Relaxed surfaces of Ti2Cu2SiGe (I4mm)

Miller indices refer to the conventional cell with roughly a = 3.6 Å, c = 13.0 Å. A slab's termination, or an adsorbate's site, needn't be the most stable one. Unless it was free, the lattice is the bulk crystal's, which may come from another functional.

A (001) slab (4 Cu, 2 Ge, 2 Si and 4 Ti atoms), relaxed in r2SCAN with the first 5 atoms held:
12
Lattice="3.6031 0 0 0 3.6031 0 0 0 25.9595" pbc="T T F"
Si 1.802 1.802 10.457
Cu 1.802 0 12.103
Cu 0 1.802 12.103
Ge 1.802 1.802 13.857
Ti 0 0 14.395
Ge 0 0 7.346
Ti 1.802 1.802 7.87
Ti 0 0 9.943
Ti 1.802 1.802 16.456
Si 0 0 16.946
Cu 1.802 0 18.518
Cu 0 1.802 18.518

A (112) slab (10 Cu, 5 Ge, 5 Si and 10 Ti atoms), relaxed in r2SCAN with the first 10 atoms held:
30
Lattice="5.0956 0 0 0 6.9875 0 0 0 25.3223" pbc="T T F"
Ti 2.548 2.161 10.665
Si 0 2.648 10.855
Ge 0 5.814 12.095
Ti 2.548 6.315 12.291
Cu 1.274 3.717 12.642
Cu 3.822 3.717 12.642
Ti 0 1.232 13.037
Si 2.548 1.719 13.228
Ge 2.548 4.885 14.467
Ti 0 5.386 14.663
Ge 0 0.678 7.202
Ti 2.548 1.172 7.727
Cu 1.227 5.611 7.934
Cu 3.869 5.611 7.934
Si 2.548 3.637 8.28
Ti 0 2.976 8.364
Ge 2.548 6.717 9.768
Ti 0 0.274 9.898
Cu 1.28 4.62 10.251
Cu 3.816 4.62 10.251
Cu 1.266 2.821 15.034
Cu 3.83 2.821 15.034
Ti 2.548 0.298 15.395
Si 0 0.828 15.532
Ti 2.548 4.531 16.98
Ge 0 3.87 17.154
Cu 1.319 1.817 17.344
Cu 3.777 1.817 17.344
Ti 0 6.382 17.537
Si 2.548 6.833 18.001

A (110) slab (10 Cu, 5 Ge, 5 Si and 10 Ti atoms), relaxed in r2SCAN with the first 12 atoms held:
30
Lattice="5.0956 0 0 -2.5478 6.5065 0 0 0 26.1651" pbc="T T F"
Cu -1.274 6.486 11.172
Cu 1.274 6.486 11.172
Ge 2.548 1.733 12.446
Ti 0 2.271 12.446
Ti 2.548 4.316 12.446
Si 0 4.839 12.446
Cu -1.274 6.486 13.719
Cu 1.274 6.486 13.719
Ge 0 1.733 14.993
Ti 2.548 2.271 14.993
Ti 0 4.316 14.993
Si 2.548 4.839 14.993
Ge 2.548 1.695 7.209
Si 0 4.812 7.323
Ti 0 2.338 7.505
Ti 2.548 4.21 7.551
Cu -1.257 6.482 8.51
Cu 1.257 6.482 8.51
Ge 0 1.677 9.919
Ti 2.548 2.303 9.872
Ti 0 4.283 9.901
Si 2.548 4.89 9.932
Cu -1.226 6.492 16.214
Cu 1.226 6.492 16.214
Ti 2.548 4.34 17.444
Ti 0 2.217 17.483
Si 0 4.73 17.696
Ge 2.548 1.849 17.837
Cu -1.332 6.473 18.625
Cu 1.332 6.473 18.625

A (114) slab (12 Cu, 6 Ge, 6 Si and 12 Ti atoms), relaxed in r2SCAN with the first 16 atoms held:
36
Lattice="5.0956 0 0 2.5478 8.2644 0 0 0 26.657" pbc="T T F"
Cu 1.274 1.179 11.283
Cu 3.822 1.179 11.283
Si 5.096 7.362 11.271
Ge 5.096 3.345 11.362
Ti 2.548 3.769 11.694
Ti 5.096 5.379 12.955
Si 2.548 5.791 13.277
Cu 3.822 7.872 13.289
Cu 6.369 7.872 13.289
Ge 2.548 1.774 13.368
Ti 5.096 2.198 13.699
Ti 2.548 3.808 14.961
Si 5.096 4.22 15.283
Cu 3.822 6.301 15.295
Cu 6.369 6.301 15.295
Ge 5.096 0.203 15.373
Ge 5.096 6.677 7.304
Ti 2.548 6.829 7.855
Ti 2.548 0.205 9.029
Si 5.096 0.772 9.086
Ge 2.548 4.806 9.248
Cu 1.307 2.729 9.343
Cu 3.788 2.729 9.343
Ti 5.096 5.398 9.624
Ti 2.548 6.93 10.906
Ti 2.548 0.646 15.762
Ti 5.096 2.212 16.904
Si 2.548 2.749 17.245
Cu 3.81 4.752 17.307
Cu 6.381 4.752 17.307
Ge 5.096 6.767 17.654
Ti 2.548 7.411 17.675
Ti 2.548 0.744 18.755
Cu 1.219 3.025 19.17
Cu 3.876 3.025 19.17
Si 5.096 0.993 19.389

A (110) slab (20 Cu, 10 Ge, 10 Si and 20 Ti atoms), relaxed in r2SCAN:
60
Lattice="5.0956 0 0 0 13.013 0 0 0 27.4389" pbc="T T F"
Ge 2.548 1.653 7.242
Si 0 4.842 7.334
Ti 0 2.368 7.557
Ti 2.548 4.17 7.601
Cu 1.231 6.425 8.647
Cu 3.864 6.425 8.647
Cu 1.32 0.031 8.664
Cu 3.775 0.031 8.664
Ge 2.548 8.291 9.538
Si 0 11.316 9.67
Ti 2.548 2.279 9.917
Ti 0 4.308 9.937
Ge 0 1.722 9.973
Si 2.548 4.855 9.981
Ti 0 8.781 9.954
Ti 2.548 10.811 10.008
Cu 1.281 6.525 11.162
Cu 3.814 6.525 11.162
Cu 1.27 12.975 11.179
Cu 3.825 12.975 11.179
Ti 2.548 8.794 12.347
Ge 0 8.239 12.44
Ti 0 10.825 12.379
Ge 2.548 1.736 12.496
Ti 0 2.288 12.472
Ti 2.548 4.312 12.462
Si 0 4.851 12.478
Si 2.548 11.362 12.471
Cu 1.272 6.494 13.713
Cu 3.824 6.494 13.713
Cu 1.272 13 13.726
Cu 3.824 13 13.726
Ge 2.548 8.243 14.942
Ge 0 1.733 14.999
Si 2.548 4.856 14.968
Ti 0 8.795 14.967
Ti 2.548 10.818 14.977
Si 0 11.357 14.961
Ti 2.548 2.287 15.092
Ti 0 4.319 15.06
Cu 1.281 0.019 16.277
Cu 3.814 0.019 16.277
Cu 1.27 6.468 16.26
Cu 3.825 6.468 16.26
Ti 2.548 4.304 17.43
Ti 0 2.275 17.485
Ge 0 8.229 17.466
Ti 2.548 8.786 17.522
Ti 0 10.815 17.502
Si 2.548 11.361 17.458
Si 0 4.809 17.769
Ge 2.548 1.784 17.901
Cu 1.32 6.537 18.775
Cu 3.775 6.537 18.775
Cu 1.231 12.932 18.792
Cu 3.864 12.932 18.792
Ti 2.548 10.677 19.838
Ti 0 8.875 19.882
Si 0 11.349 20.105
Ge 2.548 8.159 20.197
